Relaxed surfaces of Pt8Ge6GaAl (Pm)

Miller indices refer to the conventional cell with roughly a = 11.4 Å, b = 3.7 Å, c = 6.2 Å, beta = 90.1°. A slab's termination, or an adsorbate's site, needn't be the most stable one. Unless it was free, the lattice is the bulk crystal's, which may come from another functional.

A (011) slab (3 Al, 3 Ga, 18 Ge and 24 Pt atoms), relaxed in RPBE with the first 16 atoms held:
48
Lattice="7.2975 0 0 -0.0058 11.5869 0 0 0 22.827" pbc="T T F"
Ga 2.968 3.997 10.322
Al 6.634 4.704 10.333
Ge 2.999 9.762 10.343
Ge 6.643 10.517 10.34
Pt 4.502 0.007 11.237
Pt 0.83 2.894 11.224
Pt 4.517 5.776 11.247
Pt 0.845 8.696 11.235
Pt 1.479 0.011 11.61
Pt 5.124 2.909 11.609
Pt 1.438 5.798 11.588
Pt 5.12 8.68 11.609
Ge 6.625 1.105 12.505
Ge 2.94 1.898 12.484
Ge 6.577 6.795 12.478
Ge 2.973 7.582 12.505
Ge 1.151 10.516 7.05
Ge 4.803 9.777 7.054
Ga 4.823 3.961 7.456
Al 1.175 4.745 7.58
Pt 2.662 2.832 8.128
Pt 2.648 8.716 8.131
Pt 6.292 11.578 8.145
Pt 6.329 5.852 8.178
Pt 3.293 5.796 8.339
Pt 6.956 8.767 8.304
Pt 3.3 11.521 8.313
Pt 6.964 2.925 8.375
Ge 1.171 1.029 9.164
Ge 4.805 1.774 9.204
Ge 1.156 6.935 9.21
Ge 4.817 7.68 9.157
Ga 1.118 4.021 13.59
Al 4.774 4.681 13.576
Ge 1.133 9.753 13.672
Ge 4.783 10.533 13.678
Pt 2.64 0.065 14.483
Pt 6.295 2.848 14.507
Pt 2.689 5.85 14.501
Pt 6.282 8.626 14.477
Pt 3.279 2.926 14.703
Pt 6.869 5.769 14.707
Pt 3.283 8.707 14.676
Pt 6.936 11.573 14.674
Ge 1.12 1.874 15.625
Ge 4.756 6.821 15.647
Ge 4.778 1.098 15.714
Ge 1.113 7.606 15.691

A (011) slab (3 Al, 3 Ga, 18 Ge and 24 Pt atoms), relaxed in RPBE with the first 24 atoms held:
48
Lattice="7.2975 0 0 -0.0058 11.5869 0 0 0 22.827" pbc="T T F"
Ge 4.803 9.777 5.804
Ge 1.151 10.516 5.8
Ga 4.823 3.961 6.206
Al 1.175 4.745 6.33
Pt 2.662 2.832 6.878
Pt 6.329 5.852 6.928
Pt 2.648 8.716 6.881
Pt 6.292 11.578 6.895
Pt 6.964 2.925 7.125
Pt 3.293 5.796 7.089
Pt 6.956 8.767 7.054
Pt 3.3 11.521 7.063
Ge 1.171 1.029 7.914
Ge 4.817 7.68 7.907
Ge 4.805 1.774 7.954
Ge 1.156 6.935 7.96
Ga 2.968 3.997 9.072
Al 6.634 4.704 9.083
Ge 2.999 9.762 9.093
Ge 6.643 10.517 9.09
Pt 4.502 0.007 9.987
Pt 0.83 2.894 9.974
Pt 4.517 5.776 9.997
Pt 0.845 8.696 9.985
Pt 1.435 0.007 10.238
Pt 5.096 2.936 10.217
Pt 1.403 5.762 10.218
Pt 5.076 8.68 10.238
Ge 6.618 1.199 11.175
Ge 2.959 1.815 11.153
Ge 6.595 6.867 11.152
Ge 2.97 7.481 11.178
Ga 1.127 4.01 12.325
Al 4.785 4.682 12.303
Ge 1.13 9.728 12.402
Ge 4.78 10.544 12.406
Pt 2.621 0.052 13.169
Pt 6.287 2.85 13.213
Pt 2.687 5.836 13.207
Pt 6.262 8.628 13.169
Pt 6.95 0 13.318
Pt 3.293 8.683 13.324
Pt 3.29 2.9 13.364
Pt 6.885 5.788 13.372
Ge 1.128 1.864 14.318
Ge 4.766 6.815 14.346
Ge 4.782 1.089 14.415
Ge 1.12 7.603 14.397

A (011) slab with O added as an adsorbate (3 Al, 3 Ga, 18 Ge, 1 O and 24 Pt atoms), relaxed in RPBE with the first 24 atoms held:
49
Lattice="7.2975 0 0 -0.0058 11.5869 0 0 0 22.827" pbc="T T F"
Ge 4.778 1.098 5.863
Ge 4.756 6.821 5.93
Ge 1.113 7.606 5.886
Ge 1.12 1.874 5.952
Pt 3.279 2.926 6.874
Pt 6.869 5.769 6.87
Pt 3.283 8.707 6.901
Pt 6.936 11.573 6.903
Pt 2.64 0.065 7.095
Pt 6.295 2.848 7.07
Pt 2.689 5.85 7.076
Pt 6.282 8.626 7.1
Ge 1.133 9.753 7.905
Ge 4.783 10.533 7.899
Ga 1.118 4.021 7.987
Al 4.774 4.681 8.001
Ge 6.625 1.105 9.072
Ge 2.94 1.898 9.093
Ge 6.577 6.795 9.099
Ge 2.973 7.582 9.072
Pt 1.479 0.011 9.967
Pt 5.124 2.909 9.968
Pt 1.438 5.798 9.989
Pt 5.12 8.68 9.968
Pt 0.826 2.865 10.249
Pt 0.874 8.665 10.154
Pt 4.51 11.584 10.208
Pt 4.526 5.83 10.263
Ga 2.958 4.021 11.06
Al 6.678 4.717 11.088
Ge 6.639 10.397 11.138
Ge 2.944 9.825 11.167
Ge 1.119 1.129 12.336
Ge 4.791 1.846 12.34
Ge 4.761 7.678 12.382
Pt 2.961 5.937 12.856
Pt 3.272 0.014 13.146
Pt 6.912 3.074 13.136
Pt 6.498 5.96 13.195
Pt 6.303 0.009 13.277
Pt 2.62 2.941 13.329
Pt 6.866 8.787 13.371
Pt 2.659 8.852 13.481
Ga 4.703 4.293 13.779
Ge 1.19 7.114 14.342
Al 1.134 4.546 14.464
Ge 4.788 9.887 14.467
Ge 1.174 10.792 14.55
O 1.171 5.847 15.683

A (011) slab with O added as an adsorbate (3 Al, 3 Ga, 18 Ge, 1 O and 24 Pt atoms), relaxed in RPBE with the first 24 atoms held:
49
Lattice="7.2975 0 0 -0.0058 11.5869 0 0 0 22.827" pbc="T T F"
Ge 4.778 1.098 5.863
Ge 4.756 6.821 5.93
Ge 1.113 7.606 5.886
Ge 1.12 1.874 5.952
Pt 3.279 2.926 6.874
Pt 6.869 5.769 6.87
Pt 3.283 8.707 6.901
Pt 6.936 11.573 6.903
Pt 2.64 0.065 7.095
Pt 6.295 2.848 7.07
Pt 2.689 5.85 7.076
Pt 6.282 8.626 7.1
Ge 1.133 9.753 7.905
Ge 4.783 10.533 7.899
Ga 1.118 4.021 7.987
Al 4.774 4.681 8.001
Ge 6.625 1.105 9.072
Ge 2.94 1.898 9.093
Ge 6.577 6.795 9.099
Ge 2.973 7.582 9.072
Pt 1.479 0.011 9.967
Pt 5.124 2.909 9.968
Pt 1.438 5.798 9.989
Pt 5.12 8.68 9.968
Pt 4.546 0.032 10.196
Pt 0.782 2.887 10.22
Pt 0.855 8.664 10.202
Pt 4.587 5.796 10.254
Ga 2.973 3.976 11.013
Ge 2.997 9.846 11.104
Ge 6.638 10.444 11.12
Al 6.627 4.661 11.282
Ge 1.209 1.04 12.371
Ge 0.993 6.835 12.433
Ge 4.862 7.641 12.391
Ge 4.924 2.009 12.555
Pt 3.203 5.818 12.813
Pt 3.372 11.576 13.141
Pt 2.734 2.894 13.219
Pt 7.145 2.977 13.164
Pt 6.964 8.798 13.194
Pt 6.307 0.013 13.292
Pt 2.632 8.734 13.273
Pt 6.326 5.67 13.581
Al 1.345 4.709 14.392
Ge 4.798 9.784 14.393
Ge 1.202 10.564 14.389
Ga 4.172 4.933 14.946
O 2.487 4.752 15.757

A (011) slab with CO added as an adsorbate (3 Al, 1 C, 3 Ga, 18 Ge, 1 O and 24 Pt atoms), relaxed in RPBE with the first 24 atoms held:
50
Lattice="7.2975 0 0 -0.0058 11.5869 0 0 0 22.827" pbc="T T F"
Ge 4.778 1.098 5.863
Ge 4.756 6.821 5.93
Ge 1.113 7.606 5.886
Ge 1.12 1.874 5.952
Pt 3.279 2.926 6.874
Pt 6.869 5.769 6.87
Pt 3.283 8.707 6.901
Pt 6.936 11.573 6.903
Pt 2.64 0.065 7.095
Pt 6.295 2.848 7.07
Pt 2.689 5.85 7.076
Pt 6.282 8.626 7.1
Ge 1.133 9.753 7.905
Ge 4.783 10.533 7.899
Ga 1.118 4.021 7.987
Al 4.774 4.681 8.001
Ge 6.625 1.105 9.072
Ge 2.94 1.898 9.093
Ge 6.577 6.795 9.099
Ge 2.973 7.582 9.072
Pt 1.479 0.011 9.967
Pt 5.124 2.909 9.968
Pt 1.438 5.798 9.989
Pt 5.12 8.68 9.968
Pt 4.529 0.03 10.204
Pt 0.879 8.683 10.203
Pt 0.847 2.875 10.284
Pt 4.499 5.78 10.259
Al 6.634 4.697 11.113
Ge 6.629 10.433 11.144
Ge 2.986 9.866 11.15
Ga 2.965 3.99 11.283
Ge 4.783 1.809 12.316
Ge 1.163 7.005 12.31
Ge 1.16 1.056 12.367
Ge 4.799 7.754 12.393
Pt 6.96 2.961 13.086
Pt 3.304 5.842 13.136
Pt 6.959 8.806 13.238
Pt 3.301 11.564 13.164
Pt 6.284 0.015 13.314
Pt 6.319 5.901 13.268
Pt 2.627 8.792 13.375
Pt 2.667 2.842 13.781
Al 1.159 4.817 13.842
Ga 4.867 4.05 14.055
Ge 4.797 9.817 14.462
Ge 1.117 10.554 14.485
C 2.448 2.33 15.622
O 2.348 2.063 16.743

A (011) slab (3 Al, 3 Ga, 18 Ge and 24 Pt atoms), relaxed in RPBE with the first 24 atoms held:
48
Lattice="7.2975 0 0 -0.0058 11.5869 0 0 0 22.827" pbc="T T F"
Ge 4.778 1.098 5.863
Ge 4.756 6.821 5.93
Ge 1.113 7.606 5.886
Ge 1.12 1.874 5.952
Pt 3.279 2.926 6.874
Pt 6.869 5.769 6.87
Pt 3.283 8.707 6.901
Pt 6.936 11.573 6.903
Pt 2.64 0.065 7.095
Pt 6.295 2.848 7.07
Pt 2.689 5.85 7.076
Pt 6.282 8.626 7.1
Ge 1.133 9.753 7.905
Ge 4.783 10.533 7.899
Ga 1.118 4.021 7.987
Al 4.774 4.681 8.001
Ge 6.625 1.105 9.072
Ge 2.94 1.898 9.093
Ge 6.577 6.795 9.099
Ge 2.973 7.582 9.072
Pt 1.479 0.011 9.967
Pt 5.124 2.909 9.968
Pt 1.438 5.798 9.989
Pt 5.12 8.68 9.968
Pt 4.526 0.026 10.207
Pt 0.881 8.676 10.207
Pt 0.838 2.869 10.258
Pt 4.526 5.806 10.259
Ga 2.975 4.03 11.137
Al 6.641 4.667 11.141
Ge 6.631 10.423 11.142
Ge 2.984 9.859 11.157
Ge 4.814 1.76 12.338
Ge 1.168 6.942 12.337
Ge 1.169 1 12.395
Ge 4.812 7.704 12.409
Pt 6.976 2.917 13.129
Pt 3.306 5.795 13.178
Pt 6.972 8.758 13.231
Pt 3.311 11.524 13.232
Pt 2.669 2.836 13.342
Pt 6.329 5.843 13.301
Pt 6.289 11.544 13.334
Pt 2.646 8.739 13.364
Al 1.178 4.74 13.903
Ga 4.831 3.958 14.037
Ge 4.801 9.782 14.487
Ge 1.146 10.506 14.494
